Relaxed structures from a DFT study of the Σ35 (513)[11-2] symmetric tilt grain boundary in fcc Al

They can include metastable forms and reference structures, such as a clean host or a free molecule. Learned potentials proposed many of the starting structures, and made any amorphous part.

One form of the boundary (Al40), relaxed in r2SCAN:
{"group": "P2_1/m", "cell": {"a": 4.892, "b": 27.744, "c": 4.892, "beta": 99.59}, "sites": [["Al", "2e", 0.1406, 0.25, 0.4127], ["Al", "2e", 0.3208, 0.75, 0.3008], ["Al", "4f", 0.0097, 0.636, 0.5832], ["Al", "4f", 0.0786, 0.1867, 0.9278], ["Al", "4f", 0.0992, 0.5868, 0.0992], ["Al", "4f", 0.1838, 0.5375, 0.6138], ["Al", "4f", 0.2698, 0.0114, 0.1284], ["Al", "4f", 0.3556, 0.0602, 0.6434], ["Al", "4f", 0.3872, 0.7027, 0.8116], ["Al", "4f", 0.4388, 0.1084, 0.1576], ["Al", "4f", 0.479, 0.6571, 0.3297]]}

One form of the boundary (Al44), relaxed in r2SCAN:
{"group": "P2_1/m", "cell": {"a": 4.892, "b": 30.48, "c": 4.892, "beta": 99.59}, "sites": [["Al", "2e", 0.187, 0.25, 0.1684], ["Al", "2e", 0.2735, 0.75, 0.5439], ["Al", "4f", 0.0346, 0.1459, 0.1741], ["Al", "4f", 0.0553, 0.6012, 0.3418], ["Al", "4f", 0.1234, 0.1919, 0.6851], ["Al", "4f", 0.1402, 0.5564, 0.8565], ["Al", "4f", 0.227, 0.5115, 0.371], ["Al", "4f", 0.3136, 0.0328, 0.8859], ["Al", "4f", 0.3421, 0.7069, 0.0552], ["Al", "4f", 0.4002, 0.0771, 0.4009], ["Al", "4f", 0.4342, 0.6655, 0.5731], ["Al", "4f", 0.4836, 0.121, 0.9147]]}

One form of the boundary (Al128), relaxed in r2SCAN:
128
Lattice="10.6003 -4.824 0 4.077 4.824 0 0 0 29.607" pbc="T T T"
Al 4.888 -1.238 0.032
Al 9.784 -1.236 0.041
Al 4.072 3.587 0.035
Al 7.34 -2.477 0.731
Al 12.219 -2.471 0.731
Al 6.509 2.354 0.72
Al 9.785 -3.71 1.406
Al 4.068 1.108 1.4
Al 8.971 1.112 1.399
Al 6.536 -0.128 2.029
Al 1.638 -0.113 2.05
Al 11.413 -0.129 2.099
Al 4.061 -1.375 2.715
Al 8.968 -1.355 2.744
Al 3.24 3.443 2.72
Al 6.526 -2.647 3.438
Al 5.686 2.195 3.429
Al 11.393 -2.579 3.473
Al 8.973 -3.807 4.129
Al 8.182 1.014 4.143
Al 3.281 0.999 4.184
Al 5.772 -0.355 4.626
Al 0.767 -0.24 4.637
Al 10.549 -0.228 4.859
Al 8.129 -1.487 5.42
Al 13.022 -1.458 5.42
Al 7.309 3.307 5.388
Al 5.681 -2.535 6.756
Al 10.466 -2.299 6.758
Al 4.562 0.402 6.774
Al 7.254 0.845 6.771
Al 1.992 0.873 6.773
Al 12.22 0.869 6.771
Al 4.887 2.995 6.765
Al 8.132 -1.496 8.118
Al 13.024 -1.465 8.12
Al 7.311 3.298 8.152
Al 10.552 -0.242 8.681
Al 5.775 -0.369 8.914
Al 0.77 -0.253 8.905
Al 8.976 -3.817 9.413
Al 3.283 0.989 9.359
Al 8.185 1.003 9.397
Al 6.529 -2.659 10.103
Al 11.396 -2.591 10.068
Al 5.689 2.183 10.112
Al 4.065 -1.387 10.826
Al 8.972 -1.366 10.796
Al 3.243 3.431 10.822
Al 11.416 -0.141 11.443
Al 1.641 -0.125 11.492
Al 6.54 -0.14 11.511
Al 9.788 -3.722 12.135
Al 4.072 1.097 12.142
Al 8.974 1.1 12.141
Al 7.344 -2.489 12.809
Al 12.222 -2.483 12.81
Al 6.512 2.342 12.82
Al 4.891 -1.25 13.508
Al 9.787 -1.248 13.5
Al 4.075 3.576 13.506
Al 2.449 -0.003 14.187
Al 7.34 -0.006 14.172
Al 12.232 -0.009 14.158
Al 10.606 -3.587 14.839
Al 4.893 1.236 14.844
Al 9.79 1.238 14.836
Al 8.168 -2.354 15.524
Al 2.459 2.471 15.535
Al 7.337 2.477 15.535
Al 5.707 -1.112 16.203
Al 10.609 -1.108 16.203
Al 4.893 3.71 16.21
Al 8.141 0.128 16.833
Al 3.264 0.129 16.902
Al 13.039 0.113 16.854
Al 11.437 -3.443 17.523
Al 5.709 1.355 17.548
Al 10.616 1.375 17.519
Al 8.992 -2.195 18.232
Al 8.152 2.647 18.241
Al 3.285 2.579 18.277
Al 6.495 -1.014 18.947
Al 5.704 3.807 18.932
Al 11.396 -0.999 18.987
Al 13.91 0.24 19.44
Al 8.906 0.355 19.43
Al 4.128 0.228 19.663
Al 7.368 -3.307 20.191
Al 1.655 1.458 20.224
Al 6.548 1.487 20.224
Al 9.791 -2.995 21.569
Al 2.457 -0.869 21.575
Al 12.685 -0.873 21.576
Al 7.423 -0.845 21.574
Al 10.115 -0.402 21.577
Al 4.211 2.299 21.562
Al 8.996 2.535 21.56
Al 1.653 1.465 22.923
Al 6.545 1.496 22.922
Al 7.366 -3.298 22.956
Al 4.125 0.242 23.485
Al 13.907 0.253 23.709
Al 8.902 0.369 23.717
Al 6.492 -1.003 24.201
Al 11.395 -0.989 24.163
Al 5.701 3.817 24.216
Al 8.988 -2.183 24.916
Al 3.281 2.591 24.871
Al 8.148 2.659 24.906
Al 11.434 -3.431 25.625
Al 5.706 1.366 25.6
Al 10.613 1.387 25.629
Al 3.261 0.141 26.246
Al 8.138 0.14 26.315
Al 13.036 0.125 26.295
Al 5.703 -1.1 26.945
Al 10.606 -1.097 26.945
Al 4.889 3.722 26.939
Al 8.165 -2.342 27.624
Al 2.456 2.483 27.614
Al 7.334 2.489 27.613
Al 10.603 -3.576 28.309
Al 4.89 1.248 28.303
Al 9.786 1.25 28.312
Al 2.446 0.009 28.961
Al 7.337 0.006 28.976
Al 12.229 0.003 28.99

The cleaved cell (Al44), relaxed in r2SCAN:
44
Lattice="4.8924 0 0 -0.8154 4.824 0 0 0 43.4803" pbc="T T F"
Al 1.677 0.371 7.181
Al 4.122 1.502 7.755
Al 1.675 2.848 8.351
Al 4.091 3.984 9.065
Al 2.451 0.461 9.815
Al -0.003 1.691 10.448
Al 2.418 2.936 11.119
Al -0.04 4.169 11.772
Al 3.244 0.6 12.482
Al 0.789 1.838 13.133
Al 3.249 3.079 13.83
Al 0.794 4.31 14.483
Al 4.072 0.732 15.2
Al 1.621 1.969 15.823
Al 4.074 3.207 16.549
Al 1.607 4.438 17.155
Al 0.023 0.87 17.9
Al 2.415 2.085 18.49
Al 0.039 3.33 19.321
Al 2.443 4.577 19.764
Al 3.149 2.204 21.075
Al 0.756 0.813 21.161
Al 2.423 4.55 22.393
Al 0.029 3.284 22.845
Al 2.405 2.043 23.655
Al 0.015 0.815 24.251
Al 1.614 4.396 25.004
Al 4.085 3.152 25.607
Al 1.627 1.911 26.329
Al 4.087 0.669 26.959
Al 0.814 4.256 27.666
Al 3.265 3.019 28.311
Al 0.805 1.77 29.012
Al 3.263 0.539 29.669
Al -0.008 4.123 30.362
Al 2.445 2.88 31.011
Al -0.019 1.628 31.72
Al 2.439 0.391 32.371
Al 4.092 3.97 33.04
Al 1.656 2.737 33.673
Al 4.114 1.432 34.425
Al 1.692 0.297 35.137
Al 3.332 3.772 35.728
Al 0.884 2.645 36.299
